Relaxed crystal structures

(AsI3)(PI3) (P3), relaxed in r2SCAN+rVV10:
{"group": "P3", "cell": {"a": 7.128, "c": 7.264}, "sites": [["P", "1b", "1/3", "2/3", 0], ["As", "1c", "2/3", "1/3", 0.5084], ["I", "3d", 0.0303, 0.339, 0.8549], ["I", "3d", 0.984, 0.6673, 0.3516]]}

(AsI3)(PI3) (R3), relaxed in r2SCAN+rVV10:
{"group": "R3", "cell": {"a": 7.09, "c": 21.993}, "sites": [["P", "3a", 0, 0, 0], ["As", "3a", 0, 0, 0.5025], ["I", "9b", 1.0133, 0.6885, 0.9524], ["I", "9b", 0.3249, -0.0075, 0.4514]]}

Sn3PI3 (R3m), relaxed in r2SCAN+rVV10:
{"group": "R3m", "cell": {"a": 8.619, "c": 11.935}, "sites": [["P", "3a", 0, 0, 0.085], ["Sn", "9b", 0.852, 0.148, 0.1992], ["I", "9b", 0.1656, 0.8344, 0.382]]}

PI3 (P63cm), relaxed in r2SCAN+rVV10:
{"group": "P6_3cm", "cell": {"a": 6.967, "c": 7.528}, "sites": [["P", "2a", 0, 0, 0], ["I", "6c", 0.3215, 0, 0.8547]]}

PI3 (P63cm), relaxed in rev-vdW-DF2:
{"group": "P6_3cm", "cell": {"a": 6.946, "c": 7.335}, "sites": [["P", "2a", 0, 0, 0], ["I", "6c", 0.3243, 0, 0.8429]]}

PI3 (P31m), relaxed in rev-vdW-DF2:
{"group": "P31m", "cell": {"a": 6.94, "c": 4.206}, "sites": [["P", "1a", 0, 0, 0], ["I", "3c", 0.3228, 0, 0.7371]]}

(PCl3)(PI3) (P31m), relaxed in rev-vdW-DF2:
{"group": "P31m", "cell": {"a": 6.813, "c": 7.559}, "sites": [["P", "1a", 0, 0, 0], ["P", "1a", 0, 0, 0.5009], ["I", "3c", 0.3309, 0, 0.8576], ["Cl", "3c", 0.7265, 0, 0.3727]]}

PI3 (R3), relaxed in r2SCAN+rVV10:
{"group": "R3", "cell": {"a": 7.014, "c": 22.277}, "sites": [["P", "3a", 0, 0, 0], ["P", "3a", 0, 0, 0.17], ["I", "9b", 0.3284, 0.0146, 0.953], ["I", "9b", 0.6777, -0.0074, 0.1209]]}
